Relaxed structures: P63/m Si3N4(0001) on Fm-3m Xe(111)

1 cell of Si3N4(0001) on 3 of Xe(111), with [11-20] along [1-21]; the film is strained by −1.3% and −1.3% in the plane and +0.7% along its normal. The learned potential PET-MAD placed the film on the substrate, for up to three pairs of terminations. DFT then relaxed up to 6 Å on each side of the interface, with the rest of the substrate held and the rest of the film rigid, and the same atoms of each slab alone.

The interface (52 N, 39 Si and 18 Xe atoms), relaxed in r2SCAN+rVV10:
109
Lattice="0 7.4966 0 -6.4922 -3.7483 0 0 0 51.84" pbc="T T F"
Xe -2.173 1.24 6.545
Xe -4.337 4.989 6.545
Xe -0.009 4.989 6.545
Xe -2.176 -1.25 10.158
Xe -4.34 2.498 10.158
Xe -0.012 2.498 10.158
Xe -4.328 0 13.768
Xe 0 0 13.768
Xe -2.164 3.748 13.768
Xe -4.328 -2.499 17.302
Xe -2.164 1.249 17.302
Xe 0 4.998 17.302
Xe -2.17 -1.171 20.986
Xe -4.333 2.578 20.98
Xe -0.005 2.579 20.971
Xe -4.334 0.12 24.628
Xe -0.043 0.169 24.624
Xe -2.136 3.923 24.637
N -4.343 2.658 27.209
N -4.369 -2.023 27.406
N -1.892 1.275 27.405
N -0.276 4.978 27.405
Si -5.184 1.209 27.645
Si -2.666 2.656 27.643
Si -5.177 4.112 27.646
Si -3.878 -1.281 28.833
Si -1.495 0.478 28.832
Si -1.163 5.031 28.833
N -6.272 -3.536 28.926
N -2.178 -1.089 28.873
N -4.506 0.337 28.925
N -2.251 3.678 28.925
N -4.386 -2.048 30.356
Si -5.03 1.083 30.404
N -1.904 1.3 30.355
N -4.342 2.659 30.368
Si -2.634 2.851 30.404
Si -5.364 4.041 30.404
N -0.245 4.975 30.355
N -6.302 -3.457 31.843
Si -3.876 -1.308 31.829
N -2.179 -1.09 31.836
N -4.559 0.271 31.844
Si -1.519 0.488 31.828
N -2.168 3.666 31.843
Si -1.141 5.046 31.828
N -4.366 -2.096 33.299
Si -4.999 1.076 33.299
N -1.958 1.308 33.298
N -4.344 2.658 33.299
Si -2.647 2.882 33.298
Si -5.384 4.017 33.298
N -0.214 5.016 33.299
N -6.308 -3.444 34.76
Si -3.876 -1.312 34.761
N -2.178 -1.089 34.762
N -4.569 0.259 34.761
Si -1.523 0.492 34.76
N -2.155 3.664 34.76
Si -1.137 5.049 34.761
N -4.366 -2.096 36.223
Si -4.999 1.076 36.223
N -1.958 1.308 36.222
N -4.344 2.658 36.222
Si -2.647 2.882 36.222
Si -5.384 4.017 36.222
N -0.214 5.016 36.222
N -6.308 -3.444 37.683
Si -3.876 -1.312 37.685
N -2.178 -1.089 37.685
N -4.569 0.259 37.685
Si -1.523 0.492 37.684
N -2.155 3.664 37.684
Si -1.137 5.049 37.684
N -4.366 -2.096 39.147
Si -4.999 1.076 39.146
N -1.958 1.308 39.145
N -4.344 2.658 39.146
Si -2.647 2.882 39.145
Si -5.384 4.017 39.145
N -0.214 5.016 39.146
N -6.303 -3.458 40.595
Si -3.874 -1.304 40.612
N -2.179 -1.089 40.608
N -4.556 0.273 40.596
Si -1.518 0.488 40.611
N -2.17 3.668 40.595
Si -1.144 5.046 40.612
Si -5.035 1.083 42.028
Si -2.631 2.849 42.028
Si -5.362 4.048 42.026
N -4.395 -2.035 42.086
N -1.891 1.303 42.086
N -4.343 2.66 42.069
N -0.251 4.961 42.086
N -6.263 -3.557 43.508
N -2.179 -1.088 43.549
N -4.491 0.358 43.51
N -2.275 3.685 43.51
Si -3.877 -1.269 43.609
Si -1.487 0.472 43.61
Si -1.172 5.029 43.61
Si -5.211 1.23 44.766
Si -2.674 2.621 44.76
Si -5.145 4.126 44.761
N -4.37 -2.002 45.037
N -1.881 1.264 45.036
N -0.291 4.974 45.038
N -4.344 2.66 45.242

The strained slab of P63/m Si3N4(0001) alone (52 N and 39 Si atoms), relaxed in r2SCAN+rVV10:
91
Lattice="0 7.4966 0 -6.4922 -3.7483 0 0 0 32" pbc="T T F"
N -4.343 2.659 6.955
N -4.373 -2.011 7.181
N -1.88 1.273 7.18
N -0.282 4.969 7.181
Si -5.198 1.225 7.436
Si -2.673 2.637 7.435
Si -5.158 4.117 7.436
Si -3.88 -1.271 8.607
Si -1.486 0.475 8.606
Si -1.17 5.026 8.607
N -6.263 -3.545 8.705
N -2.179 -1.089 8.657
N -4.502 0.351 8.705
N -2.264 3.676 8.705
N -4.389 -2.041 10.132
N -1.897 1.301 10.131
N -0.249 4.969 10.132
Si -5.033 1.084 10.186
N -4.343 2.659 10.15
Si -2.634 2.849 10.186
Si -5.361 4.044 10.185
N -6.302 -3.457 11.622
Si -3.875 -1.307 11.606
N -2.178 -1.089 11.614
N -4.558 0.272 11.623
Si -1.518 0.489 11.605
N -2.168 3.666 11.622
Si -1.142 5.046 11.606
N -4.365 -2.096 13.077
Si -4.998 1.076 13.077
N -1.957 1.308 13.076
N -4.343 2.658 13.076
Si -2.646 2.882 13.076
Si -5.383 4.017 13.076
N -0.213 5.016 13.077
N -6.307 -3.444 14.537
Si -3.875 -1.312 14.539
N -2.177 -1.089 14.539
N -4.568 0.26 14.539
Si -1.523 0.493 14.538
N -2.154 3.664 14.538
Si -1.137 5.049 14.539
N -4.365 -2.096 16.001
Si -4.998 1.076 16
N -1.957 1.308 15.999
N -4.343 2.658 16
Si -2.646 2.882 15.999
Si -5.383 4.017 15.999
N -0.213 5.016 16
N -6.307 -3.444 17.461
Si -3.875 -1.312 17.462
N -2.177 -1.089 17.463
N -4.568 0.26 17.462
Si -1.523 0.493 17.461
N -2.154 3.664 17.461
Si -1.137 5.049 17.462
N -4.365 -2.096 18.924
Si -4.998 1.076 18.924
N -1.957 1.308 18.923
N -4.343 2.658 18.924
Si -2.646 2.882 18.923
Si -5.383 4.017 18.923
N -0.213 5.016 18.924
N -6.302 -3.458 20.373
Si -3.874 -1.304 20.389
N -2.178 -1.089 20.386
N -4.556 0.273 20.374
Si -1.518 0.488 20.389
N -2.169 3.668 20.373
Si -1.143 5.047 20.39
Si -5.035 1.083 21.805
N -4.342 2.66 21.846
Si -2.63 2.849 21.806
Si -5.361 4.048 21.804
N -4.395 -2.035 21.863
N -1.891 1.304 21.864
N -0.25 4.961 21.864
N -6.263 -3.557 23.286
N -2.178 -1.088 23.326
N -4.49 0.358 23.288
N -2.275 3.686 23.288
Si -3.877 -1.269 23.387
Si -1.486 0.472 23.388
Si -1.172 5.029 23.388
Si -5.21 1.23 24.543
Si -2.674 2.622 24.538
Si -5.144 4.126 24.539
N -4.37 -2.002 24.815
N -1.88 1.264 24.814
N -0.291 4.974 24.816
N -4.343 2.66 25.02
